Relaxed structures from a DFT study of the reaction Cl* + H* → HCl(g) (recombinative desorption) at neighbouring atoms of two dimers in one row (Si-Cl and Si-H) on otherwise clean Si(001)-2×1, with one As atom just under the site

They can include metastable forms and reference structures, such as a clean host or a free molecule. Learned potentials proposed many of the starting structures, and made any amorphous part.

A slab (AsClH33Si111, net moment 1 μB), relaxed in r2SCAN+rVV10 with the first 64 atoms held:
146
Lattice="15.3748 0 0 0 15.3748 0 0 0 22.5" pbc="T T F"
H 1.922 0.789 6
H 5.766 0.789 6
H 9.609 0.789 6
H 13.453 0.789 6
H 1.922 3.055 6
H 5.766 3.055 6
H 9.609 3.055 6
H 13.453 3.055 6
H 1.922 4.633 6
H 5.766 4.633 6
H 9.609 4.633 6
H 13.453 4.633 6
H 1.922 6.899 6
H 5.766 6.899 6
H 9.609 6.899 6
H 13.453 6.899 6
H 1.922 8.476 6
H 5.766 8.476 6
H 9.609 8.476 6
H 13.453 8.476 6
H 1.922 10.742 6
H 5.766 10.742 6
H 9.609 10.742 6
H 13.453 10.742 6
H 1.922 12.32 6
H 5.766 12.32 6
H 9.609 12.32 6
H 13.453 12.32 6
H 1.922 14.586 6
H 5.766 14.586 6
H 9.609 14.586 6
H 13.453 14.586 6
Si 1.922 1.922 6.968
Si 5.766 1.922 6.968
Si 9.609 1.922 6.968
Si 13.453 1.922 6.968
Si 1.922 5.766 6.968
Si 5.766 5.766 6.968
Si 9.609 5.766 6.968
Si 13.453 5.766 6.968
Si 1.922 9.609 6.968
Si 5.766 9.609 6.968
Si 9.609 9.609 6.968
Si 13.453 9.609 6.968
Si 1.922 13.453 6.968
Si 5.766 13.453 6.968
Si 9.609 13.453 6.968
Si 13.453 13.453 6.968
Si 0 1.922 8.327
Si 3.844 1.922 8.327
Si 7.687 1.922 8.327
Si 11.531 1.922 8.327
Si 0 5.766 8.327
Si 3.844 5.766 8.327
Si 7.687 5.766 8.327
Si 11.531 5.766 8.327
Si 0 9.609 8.327
Si 3.844 9.609 8.327
Si 7.687 9.609 8.327
Si 11.531 9.609 8.327
Si 0 13.453 8.327
Si 3.844 13.453 8.327
Si 7.687 13.453 8.327
Si 11.531 13.453 8.327
Si 3.862 -0.001 9.687
Si 11.541 0.002 9.689
Si 15.314 0.002 9.678
Si 3.894 3.841 9.674
Si 7.673 3.842 9.678
Si 11.588 3.845 9.689
Si 15.347 3.845 9.689
Si 3.86 7.686 9.684
Si 7.643 7.689 9.681
Si 11.564 7.689 9.681
Si 15.319 7.685 9.679
Si 3.906 11.532 9.681
Si 7.672 11.533 9.686
Si 11.583 11.53 9.688
Si 15.353 11.53 9.689
Si 7.628 15.373 9.686
Si 1.946 3.842 10.939
Si 1.896 7.687 10.945
Si 9.6 7.731 10.941
Si 1.952 11.529 10.939
Si 1.891 15.372 10.94
Si 9.627 3.845 10.954
Si 9.631 11.533 10.956
Si 9.576 15.369 10.959
Si 13.428 0.006 11.132
Si 5.789 3.814 11.116
Si 5.751 7.706 11.127
Si 13.442 7.686 11.139
Si 5.791 11.532 11.139
Si 13.472 11.52 11.146
Si 5.74 15.36 11.144
Si 13.471 3.856 11.156
Si 9.728 5.8 12.22
Si 1.917 1.921 12.263
Si 9.603 1.924 12.286
Si 1.933 5.761 12.268
Si 1.926 9.61 12.271
Si 9.638 9.627 12.292
Si 9.581 13.448 12.281
Si 1.926 13.451 12.267
Si 5.751 1.911 12.548
Si 13.452 1.922 12.55
Si 5.71 5.75 12.477
Si 13.47 13.459 12.529
Si 13.438 5.778 12.567
Si 5.771 9.61 12.551
Si 13.442 9.598 12.556
Si 5.78 13.446 12.564
As 7.835 5.79 13.705
Si 0.106 1.815 13.805
Si 7.767 1.766 13.816
Si 3.726 2.026 13.801
Si 11.425 2.018 13.811
Si 3.742 5.65 13.822
Si 11.412 5.83 13.838
Si 0.11 5.874 13.801
Si 0.103 9.495 13.798
Si 11.423 9.5 13.811
Si 7.813 9.604 13.767
Si 3.745 9.72 13.801
Si 3.743 13.34 13.801
Si 11.447 13.403 13.772
Si 7.812 13.489 13.815
Si 0.111 13.558 13.8
Si 8.779 3.735 14.5
Si 0.993 3.845 14.537
Si 2.867 7.693 14.539
Si 0.988 11.524 14.533
Si 2.852 15.366 14.535
Si 10.506 0.008 14.552
Si 10.791 11.478 14.926
Si 8.611 7.736 14.991
Si 8.397 11.53 14.996
Si 10.96 3.902 15.189
Si 3.219 3.832 15.277
Si 0.644 7.685 15.258
Si 10.986 7.673 15.277
Si 3.212 11.53 15.261
Si 8.288 15.333 15.257
Si 0.629 15.372 15.261
H 7.88 11.508 16.393
Cl 7.545 7.529 16.768

A slab (AsClH33Si111, net moment 1 μB), relaxed in r2SCAN+rVV10 with the first 64 atoms held:
146
Lattice="15.3748 0 0 0 15.3748 0 0 0 22.5" pbc="T T F"
H 1.922 0.789 6
H 5.766 0.789 6
H 9.609 0.789 6
H 13.453 0.789 6
H 1.922 3.055 6
H 5.766 3.055 6
H 9.609 3.055 6
H 13.453 3.055 6
H 1.922 4.633 6
H 5.766 4.633 6
H 9.609 4.633 6
H 13.453 4.633 6
H 1.922 6.899 6
H 5.766 6.899 6
H 9.609 6.899 6
H 13.453 6.899 6
H 1.922 8.476 6
H 5.766 8.476 6
H 9.609 8.476 6
H 13.453 8.476 6
H 1.922 10.742 6
H 5.766 10.742 6
H 9.609 10.742 6
H 13.453 10.742 6
H 1.922 12.32 6
H 5.766 12.32 6
H 9.609 12.32 6
H 13.453 12.32 6
H 1.922 14.586 6
H 5.766 14.586 6
H 9.609 14.586 6
H 13.453 14.586 6
Si 1.922 1.922 6.968
Si 5.766 1.922 6.968
Si 9.609 1.922 6.968
Si 13.453 1.922 6.968
Si 1.922 5.766 6.968
Si 5.766 5.766 6.968
Si 9.609 5.766 6.968
Si 13.453 5.766 6.968
Si 1.922 9.609 6.968
Si 5.766 9.609 6.968
Si 9.609 9.609 6.968
Si 13.453 9.609 6.968
Si 1.922 13.453 6.968
Si 5.766 13.453 6.968
Si 9.609 13.453 6.968
Si 13.453 13.453 6.968
Si 0 1.922 8.327
Si 3.844 1.922 8.327
Si 7.687 1.922 8.327
Si 11.531 1.922 8.327
Si 0 5.766 8.327
Si 3.844 5.766 8.327
Si 7.687 5.766 8.327
Si 11.531 5.766 8.327
Si 0 9.609 8.327
Si 3.844 9.609 8.327
Si 7.687 9.609 8.327
Si 11.531 9.609 8.327
Si 0 13.453 8.327
Si 3.844 13.453 8.327
Si 7.687 13.453 8.327
Si 11.531 13.453 8.327
Si 3.903 0.002 9.677
Si 7.676 0.002 9.686
Si 11.589 -0.001 9.689
Si 15.355 0 9.685
Si 3.856 3.844 9.684
Si 7.629 3.844 9.679
Si 11.551 3.844 9.686
Si 15.312 3.844 9.682
Si 3.895 7.686 9.674
Si 7.67 7.685 9.679
Si 11.586 7.686 9.69
Si 15.352 7.687 9.685
Si 3.864 11.531 9.688
Si 7.642 11.53 9.688
Si 11.557 11.531 9.683
Si 15.311 11.531 9.683
Si 1.952 0.001 10.938
Si 1.892 3.846 10.945
Si 9.579 3.834 10.943
Si 1.948 7.691 10.94
Si 1.892 11.531 10.941
Si 9.601 11.517 10.95
Si 9.624 7.705 10.953
Si 9.636 15.367 10.96
Si 5.79 0.006 11.127
Si 5.742 3.83 11.133
Si 13.428 3.844 11.143
Si 5.785 7.708 11.118
Si 13.478 7.689 11.144
Si 5.748 11.531 11.138
Si 13.43 11.526 11.146
Si 13.48 15.371 11.145
Si 9.655 5.762 12.243
Si 1.928 1.921 12.266
Si 9.617 1.92 12.282
Si 1.932 5.771 12.268
Si 1.922 9.61 12.272
Si 9.635 9.614 12.287
Si 9.645 13.435 12.271
Si 1.925 13.455 12.266
Si 5.72 5.776 12.5
Si 13.448 5.765 12.548
Si 5.762 9.609 12.547
Si 5.758 13.464 12.531
Si 5.766 1.917 12.551
Si 13.461 1.922 12.55
Si 13.434 9.604 12.557
Si 13.451 13.451 12.555
Si 3.741 1.812 13.804
Si 11.442 1.817 13.815
Si 0.115 2.025 13.803
Si 7.79 2.063 13.806
Si 0.11 5.661 13.801
As 7.817 5.754 13.754
Si 3.74 5.883 13.828
Si 11.426 5.889 13.823
Si 3.739 9.498 13.804
Si 11.413 9.496 13.812
Si 7.806 9.615 13.758
Si 0.098 9.714 13.797
Si 0.108 13.345 13.8
Si 7.795 13.432 13.757
Si 11.424 13.498 13.804
Si 3.741 13.565 13.799
Si 8.719 0.057 14.536
Si 2.861 3.842 14.54
Si 10.552 3.849 14.51
Si 0.993 7.692 14.537
Si 2.861 11.532 14.532
Si 1.002 15.369 14.534
Si 10.837 11.504 14.889
Si 8.54 7.728 14.973
Si 8.452 11.527 14.992
Si 10.928 15.355 15.226
Si 3.226 -0.001 15.268
Si 0.638 3.844 15.256
Si 8.306 3.877 15.273
Si 3.216 7.699 15.282
Si 10.936 7.685 15.31
Si 0.638 11.528 15.251
H 7.902 11.545 16.376
Cl 7.503 7.584 16.77

A slab (AsH32Si111, net moment 1 μB), relaxed in r2SCAN+rVV10 with the first 64 atoms held:
144
Lattice="15.3748 0 0 0 15.3748 0 0 0 22.5" pbc="T T F"
H 1.922 0.789 6
H 5.766 0.789 6
H 9.609 0.789 6
H 13.453 0.789 6
H 1.922 3.055 6
H 5.766 3.055 6
H 9.609 3.055 6
H 13.453 3.055 6
H 1.922 4.633 6
H 5.766 4.633 6
H 9.609 4.633 6
H 13.453 4.633 6
H 1.922 6.899 6
H 5.766 6.899 6
H 9.609 6.899 6
H 13.453 6.899 6
H 1.922 8.476 6
H 5.766 8.476 6
H 9.609 8.476 6
H 13.453 8.476 6
H 1.922 10.742 6
H 5.766 10.742 6
H 9.609 10.742 6
H 13.453 10.742 6
H 1.922 12.32 6
H 5.766 12.32 6
H 9.609 12.32 6
H 13.453 12.32 6
H 1.922 14.586 6
H 5.766 14.586 6
H 9.609 14.586 6
H 13.453 14.586 6
Si 1.922 1.922 6.968
Si 5.766 1.922 6.968
Si 9.609 1.922 6.968
Si 13.453 1.922 6.968
Si 1.922 5.766 6.968
Si 5.766 5.766 6.968
Si 9.609 5.766 6.968
Si 13.453 5.766 6.968
Si 1.922 9.609 6.968
Si 5.766 9.609 6.968
Si 9.609 9.609 6.968
Si 13.453 9.609 6.968
Si 1.922 13.453 6.968
Si 5.766 13.453 6.968
Si 9.609 13.453 6.968
Si 13.453 13.453 6.968
Si 0 1.922 8.327
Si 3.844 1.922 8.327
Si 7.687 1.922 8.327
Si 11.531 1.922 8.327
Si 0 5.766 8.327
Si 3.844 5.766 8.327
Si 7.687 5.766 8.327
Si 11.531 5.766 8.327
Si 0 9.609 8.327
Si 3.844 9.609 8.327
Si 7.687 9.609 8.327
Si 11.531 9.609 8.327
Si 0 13.453 8.327
Si 3.844 13.453 8.327
Si 7.687 13.453 8.327
Si 11.531 13.453 8.327
Si 3.91 0 9.681
Si 7.677 0 9.688
Si 11.587 0 9.688
Si 15.358 -0.001 9.685
Si 3.861 3.844 9.683
Si 7.638 3.843 9.681
Si 11.557 3.843 9.682
Si 15.317 3.843 9.681
Si 3.895 7.689 9.674
Si 7.671 7.688 9.678
Si 11.583 7.686 9.689
Si 15.352 7.687 9.684
Si 3.857 11.533 9.685
Si 7.629 11.531 9.686
Si 11.542 11.529 9.688
Si 15.308 11.531 9.682
Si 1.955 -0.001 10.938
Si 1.896 3.843 10.944
Si 9.593 3.81 10.944
Si 1.947 7.691 10.939
Si 1.887 11.534 10.941
Si 9.622 7.697 10.959
Si 9.579 11.531 10.957
Si 9.637 15.367 10.961
Si 5.797 0.002 11.138
Si 5.747 3.826 11.131
Si 13.433 3.837 11.139
Si 5.788 7.715 11.118
Si 13.476 7.686 11.142
Si 5.735 11.545 11.136
Si 13.422 11.53 11.141
Si 13.482 15.37 11.141
Si 9.677 5.743 12.225
Si 1.929 1.92 12.267
Si 9.627 1.909 12.293
Si 1.931 5.77 12.264
Si 1.914 9.611 12.265
Si 9.601 9.612 12.292
Si 9.608 13.447 12.283
Si 1.922 13.455 12.27
Si 13.461 1.917 12.547
Si 5.713 5.783 12.485
Si 13.461 5.758 12.539
Si 5.747 9.623 12.539
Si 13.446 9.608 12.55
Si 5.777 1.916 12.555
Si 13.45 13.448 12.55
Si 5.77 13.462 12.553
As 7.809 5.714 13.741
Si 3.746 1.811 13.801
Si 11.444 1.802 13.807
Si 0.114 2.025 13.799
Si 7.805 2.036 13.8
Si 0.115 5.658 13.801
Si 11.433 5.836 13.794
Si 3.739 5.884 13.819
Si 3.727 9.508 13.798
Si 11.421 9.509 13.809
Si 0.101 9.715 13.804
Si 7.756 9.774 13.803
Si 0.104 13.345 13.802
Si 7.795 13.37 13.806
Si 11.426 13.548 13.804
Si 3.74 13.567 13.802
Si 8.69 0.017 14.52
Si 2.864 3.84 14.533
Si 0.993 7.689 14.536
Si 8.727 7.789 14.454
Si 2.851 11.541 14.534
Si 10.537 11.532 14.527
Si 0.995 15.371 14.537
Si 10.588 3.815 14.558
Si 10.906 7.663 15.247
Si 3.22 0.002 15.265
Si 0.641 3.841 15.255
Si 8.335 3.839 15.304
Si 3.218 7.702 15.273
Si 0.628 11.531 15.259
Si 8.317 11.559 15.272
Si 10.905 15.364 15.253

A slab (AsH32Si111, net moment 1 μB), relaxed in r2SCAN+rVV10 with the first 64 atoms held:
144
Lattice="15.3748 0 0 0 15.3748 0 0 0 22.5" pbc="T T F"
H 1.922 0.789 6
H 5.766 0.789 6
H 9.609 0.789 6
H 13.453 0.789 6
H 1.922 3.055 6
H 5.766 3.055 6
H 9.609 3.055 6
H 13.453 3.055 6
H 1.922 4.633 6
H 5.766 4.633 6
H 9.609 4.633 6
H 13.453 4.633 6
H 1.922 6.899 6
H 5.766 6.899 6
H 9.609 6.899 6
H 13.453 6.899 6
H 1.922 8.476 6
H 5.766 8.476 6
H 9.609 8.476 6
H 13.453 8.476 6
H 1.922 10.742 6
H 5.766 10.742 6
H 9.609 10.742 6
H 13.453 10.742 6
H 1.922 12.32 6
H 5.766 12.32 6
H 9.609 12.32 6
H 13.453 12.32 6
H 1.922 14.586 6
H 5.766 14.586 6
H 9.609 14.586 6
H 13.453 14.586 6
Si 1.922 1.922 6.968
Si 5.766 1.922 6.968
Si 9.609 1.922 6.968
Si 13.453 1.922 6.968
Si 1.922 5.766 6.968
Si 5.766 5.766 6.968
Si 9.609 5.766 6.968
Si 13.453 5.766 6.968
Si 1.922 9.609 6.968
Si 5.766 9.609 6.968
Si 9.609 9.609 6.968
Si 13.453 9.609 6.968
Si 1.922 13.453 6.968
Si 5.766 13.453 6.968
Si 9.609 13.453 6.968
Si 13.453 13.453 6.968
Si 0 1.922 8.327
Si 3.844 1.922 8.327
Si 7.687 1.922 8.327
Si 11.531 1.922 8.327
Si 0 5.766 8.327
Si 3.844 5.766 8.327
Si 7.687 5.766 8.327
Si 11.531 5.766 8.327
Si 0 9.609 8.327
Si 3.844 9.609 8.327
Si 7.687 9.609 8.327
Si 11.531 9.609 8.327
Si 0 13.453 8.327
Si 3.844 13.453 8.327
Si 7.687 13.453 8.327
Si 11.531 13.453 8.327
Si 7.629 0 9.686
Si 11.542 0.002 9.687
Si 15.308 0.001 9.681
Si 3.896 3.842 9.674
Si 7.671 3.843 9.678
Si 11.583 3.844 9.689
Si 15.352 3.844 9.683
Si 3.861 7.687 9.684
Si 7.638 7.688 9.682
Si 11.557 7.688 9.682
Si 15.317 7.688 9.68
Si 3.91 11.53 9.682
Si 7.677 11.531 9.688
Si 11.588 11.531 9.688
Si 15.359 11.532 9.685
Si 3.857 15.373 9.685
Si 1.947 3.84 10.938
Si 1.896 7.687 10.943
Si 9.592 7.721 10.945
Si 1.956 11.531 10.939
Si 1.887 15.371 10.941
Si 9.579 0 10.956
Si 9.622 3.834 10.959
Si 9.637 11.538 10.96
Si 13.422 0.001 11.141
Si 5.788 3.814 11.118
Si 13.476 3.846 11.141
Si 5.747 7.704 11.132
Si 13.433 7.695 11.138
Si 5.798 11.528 11.139
Si 13.482 11.535 11.14
Si 5.735 15.361 11.137
Si 9.676 5.788 12.226
Si 1.912 1.921 12.265
Si 9.602 1.918 12.291
Si 1.932 5.761 12.263
Si 1.932 9.61 12.268
Si 9.627 9.623 12.293
Si 1.922 13.45 12.27
Si 9.609 13.459 12.282
Si 5.747 1.908 12.542
Si 13.446 1.924 12.548
Si 5.712 5.748 12.484
Si 13.462 5.773 12.538
Si 13.462 9.614 12.547
Si 13.45 13.458 12.549
Si 5.777 9.614 12.556
Si 5.771 13.443 12.553
As 7.809 5.815 13.744
Si 0.1 1.816 13.804
Si 7.759 1.756 13.802
Si 3.725 2.026 13.797
Si 11.421 2.023 13.809
Si 3.738 5.649 13.819
Si 11.435 5.697 13.793
Si 0.115 5.873 13.8
Si 0.115 9.503 13.797
Si 7.805 9.495 13.803
Si 3.747 9.719 13.803
Si 11.446 9.731 13.805
Si 3.742 13.341 13.803
Si 11.427 13.358 13.804
Si 7.797 13.537 13.806
Si 0.103 13.558 13.802
Si 10.54 -0.001 14.529
Si 8.73 3.741 14.453
Si 0.989 3.841 14.538
Si 2.863 7.692 14.537
Si 0.995 11.532 14.533
Si 8.691 11.514 14.521
Si 2.849 15.367 14.53
Si 10.59 7.718 14.554
Si 10.91 3.869 15.246
Si 3.215 3.832 15.273
Si 0.64 7.688 15.257
Si 8.341 7.693 15.304
Si 3.219 11.53 15.263
Si 10.907 11.542 15.254
Si 8.319 15.346 15.273
Si 0.628 15.373 15.257

A slab (AsClH35Si111, net moment 1 μB), relaxed in r2SCAN+rVV10 with the first 64 atoms held:
148
Lattice="15.3748 0 0 0 15.3748 0 0 0 22.5" pbc="T T F"
H 1.922 0.789 6
H 5.766 0.789 6
H 9.609 0.789 6
H 13.453 0.789 6
H 1.922 3.055 6
H 5.766 3.055 6
H 9.609 3.055 6
H 13.453 3.055 6
H 1.922 4.633 6
H 5.766 4.633 6
H 9.609 4.633 6
H 13.453 4.633 6
H 1.922 6.899 6
H 5.766 6.899 6
H 9.609 6.899 6
H 13.453 6.899 6
H 1.922 8.476 6
H 5.766 8.476 6
H 9.609 8.476 6
H 13.453 8.476 6
H 1.922 10.742 6
H 5.766 10.742 6
H 9.609 10.742 6
H 13.453 10.742 6
H 1.922 12.32 6
H 5.766 12.32 6
H 9.609 12.32 6
H 13.453 12.32 6
H 1.922 14.586 6
H 5.766 14.586 6
H 9.609 14.586 6
H 13.453 14.586 6
Si 1.922 1.922 6.968
Si 5.766 1.922 6.968
Si 9.609 1.922 6.968
Si 13.453 1.922 6.968
Si 1.922 5.766 6.968
Si 5.766 5.766 6.968
Si 9.609 5.766 6.968
Si 13.453 5.766 6.968
Si 1.922 9.609 6.968
Si 5.766 9.609 6.968
Si 9.609 9.609 6.968
Si 13.453 9.609 6.968
Si 1.922 13.453 6.968
Si 5.766 13.453 6.968
Si 9.609 13.453 6.968
Si 13.453 13.453 6.968
Si 0 1.922 8.327
Si 3.844 1.922 8.327
Si 7.687 1.922 8.327
Si 11.531 1.922 8.327
Si 0 5.766 8.327
Si 3.844 5.766 8.327
Si 7.687 5.766 8.327
Si 11.531 5.766 8.327
Si 0 9.609 8.327
Si 3.844 9.609 8.327
Si 7.687 9.609 8.327
Si 11.531 9.609 8.327
Si 0 13.453 8.327
Si 3.844 13.453 8.327
Si 7.687 13.453 8.327
Si 11.531 13.453 8.327
Si 3.905 0.002 9.681
Si 7.677 0 9.69
Si 11.578 -0.001 9.696
Si 15.349 0 9.69
Si 3.864 3.844 9.687
Si 7.642 3.846 9.686
Si 11.555 3.844 9.685
Si 15.318 3.843 9.68
Si 3.889 7.687 9.672
Si 7.661 7.689 9.674
Si 11.578 7.686 9.689
Si 15.348 7.686 9.685
Si 3.861 11.532 9.684
Si 7.636 11.528 9.683
Si 11.557 11.529 9.679
Si 15.316 11.532 9.678
Si 1.95 0.002 10.938
Si 1.897 3.842 10.943
Si 1.944 7.689 10.939
Si 9.61 7.698 10.949
Si 1.892 11.534 10.941
Si 9.596 11.522 10.938
Si 9.627 0 10.979
Si 9.595 3.823 10.957
Si 5.793 0.012 11.134
Si 5.751 3.825 11.139
Si 13.437 3.831 11.136
Si 5.779 7.707 11.113
Si 13.469 7.683 11.144
Si 5.743 11.541 11.132
Si 13.435 11.536 11.134
Si 13.472 0 11.152
Si 9.666 5.764 12.236
Si 1.93 1.92 12.271
Si 9.637 1.919 12.314
Si 1.934 5.768 12.266
Si 1.919 9.61 12.264
Si 9.617 9.612 12.265
Si 9.634 13.431 12.267
Si 1.921 13.457 12.268
Si 5.726 5.78 12.495
Si 13.462 5.75 12.538
Si 5.742 9.617 12.53
Si 13.458 9.613 12.537
Si 5.759 13.465 12.537
Si 5.791 1.916 12.568
Si 13.447 1.923 12.564
Si 13.443 13.448 12.555
As 7.821 5.696 13.75
Si 7.784 9.636 13.739
Si 3.75 1.812 13.8
Si 11.427 1.879 13.826
Si 0.11 2.029 13.801
Si 7.813 2.072 13.834
Si 0.115 5.651 13.802
Si 11.43 5.729 13.784
Si 3.744 5.88 13.818
Si 3.729 9.503 13.8
Si 11.422 9.613 13.771
Si 0.105 9.716 13.799
Si 0.102 13.348 13.798
Si 7.796 13.429 13.765
Si 11.407 13.491 13.798
Si 3.738 13.569 13.801
Si 0.993 0 14.535
Si 8.73 0.054 14.534
Si 2.868 3.838 14.538
Si 0.991 7.686 14.53
Si 2.856 11.539 14.532
Si 10.69 3.821 14.916
Si 8.419 7.71 14.918
Si 10.826 7.673 14.968
Si 8.432 11.525 15.007
Si 10.837 11.538 14.994
Si 10.939 15.363 15.175
Si 3.218 0.004 15.265
Si 0.645 3.84 15.262
Si 3.215 7.697 15.272
Si 0.633 11.533 15.253
Si 8.302 3.865 15.36
H 11.271 7.674 16.391
H 7.867 11.515 16.386
H 11.356 11.509 16.392
Cl 7.589 7.595 16.808

A slab (AsClH33Si111, net moment 1 μB), relaxed in r2SCAN+rVV10 with the first 64 atoms held:
146
Lattice="15.3748 0 0 0 15.3748 0 0 0 22.5" pbc="T T F"
H 1.922 0.789 6
H 5.766 0.789 6
H 9.609 0.789 6
H 13.453 0.789 6
H 1.922 3.055 6
H 5.766 3.055 6
H 9.609 3.055 6
H 13.453 3.055 6
H 1.922 4.633 6
H 5.766 4.633 6
H 9.609 4.633 6
H 13.453 4.633 6
H 1.922 6.899 6
H 5.766 6.899 6
H 9.609 6.899 6
H 13.453 6.899 6
H 1.922 8.476 6
H 5.766 8.476 6
H 9.609 8.476 6
H 13.453 8.476 6
H 1.922 10.742 6
H 5.766 10.742 6
H 9.609 10.742 6
H 13.453 10.742 6
H 1.922 12.32 6
H 5.766 12.32 6
H 9.609 12.32 6
H 13.453 12.32 6
H 1.922 14.586 6
H 5.766 14.586 6
H 9.609 14.586 6
H 13.453 14.586 6
Si 1.922 1.922 6.968
Si 5.766 1.922 6.968
Si 9.609 1.922 6.968
Si 13.453 1.922 6.968
Si 1.922 5.766 6.968
Si 5.766 5.766 6.968
Si 9.609 5.766 6.968
Si 13.453 5.766 6.968
Si 1.922 9.609 6.968
Si 5.766 9.609 6.968
Si 9.609 9.609 6.968
Si 13.453 9.609 6.968
Si 1.922 13.453 6.968
Si 5.766 13.453 6.968
Si 9.609 13.453 6.968
Si 13.453 13.453 6.968
Si 0 1.922 8.327
Si 3.844 1.922 8.327
Si 7.687 1.922 8.327
Si 11.531 1.922 8.327
Si 0 5.766 8.327
Si 3.844 5.766 8.327
Si 7.687 5.766 8.327
Si 11.531 5.766 8.327
Si 0 9.609 8.327
Si 3.844 9.609 8.327
Si 7.687 9.609 8.327
Si 11.531 9.609 8.327
Si 0 13.453 8.327
Si 3.844 13.453 8.327
Si 7.687 13.453 8.327
Si 11.531 13.453 8.327
Si 3.904 0.002 9.679
Si 7.675 0 9.688
Si 11.579 -0.001 9.695
Si 15.351 0 9.689
Si 3.862 3.844 9.685
Si 7.639 3.847 9.685
Si 11.554 3.844 9.685
Si 15.32 3.843 9.68
Si 3.89 7.687 9.671
Si 7.665 7.688 9.677
Si 11.577 7.686 9.692
Si 15.349 7.686 9.685
Si 3.861 11.532 9.683
Si 7.638 11.528 9.686
Si 11.557 11.529 9.68
Si 15.317 11.532 9.677
Si 1.951 0.003 10.939
Si 1.897 3.842 10.945
Si 1.944 7.688 10.94
Si 1.893 11.534 10.94
Si 9.599 11.521 10.946
Si 9.592 3.825 10.954
Si 9.613 7.695 10.959
Si 9.626 15.373 10.974
Si 5.79 0.012 11.13
Si 13.473 0.003 11.149
Si 5.747 3.824 11.134
Si 13.438 3.832 11.134
Si 5.778 7.707 11.112
Si 13.47 7.681 11.144
Si 5.742 11.541 11.132
Si 13.437 11.537 11.133
Si 9.659 5.761 12.249
Si 1.933 1.921 12.273
Si 9.63 1.918 12.303
Si 1.937 5.769 12.268
Si 1.921 9.611 12.264
Si 9.61 9.61 12.28
Si 9.63 13.432 12.273
Si 1.921 13.457 12.267
Si 13.467 5.749 12.539
Si 5.721 5.777 12.492
Si 5.738 9.616 12.529
Si 13.47 9.613 12.533
Si 5.755 13.468 12.533
Si 5.786 1.916 12.563
Si 13.449 1.925 12.561
Si 13.45 13.451 12.552
As 7.808 5.692 13.75
Si 7.772 9.637 13.746
Si 3.752 1.814 13.806
Si 11.423 1.878 13.811
Si 0.112 2.029 13.8
Si 7.808 2.074 13.825
Si 0.119 5.653 13.803
Si 11.44 5.721 13.793
Si 3.745 5.879 13.824
Si 3.729 9.502 13.801
Si 11.444 9.616 13.772
Si 0.111 9.719 13.802
Si 0.106 13.348 13.8
Si 7.788 13.433 13.764
Si 11.42 13.509 13.795
Si 3.738 13.571 13.801
Si 0.994 0.001 14.538
Si 8.723 0.058 14.529
Si 2.865 3.838 14.542
Si 0.994 7.687 14.533
Si 2.856 11.539 14.531
Si 10.673 3.813 14.898
Si 8.418 7.706 14.911
Si 10.81 7.673 14.915
Si 10.82 11.548 14.931
Si 8.427 11.528 15.003
Si 10.934 0 15.17
Si 3.219 0.003 15.268
Si 0.642 3.84 15.262
Si 3.217 7.697 15.277
Si 0.635 11.535 15.258
Si 8.282 3.862 15.358
H 7.875 11.525 16.387
Cl 7.591 7.581 16.802
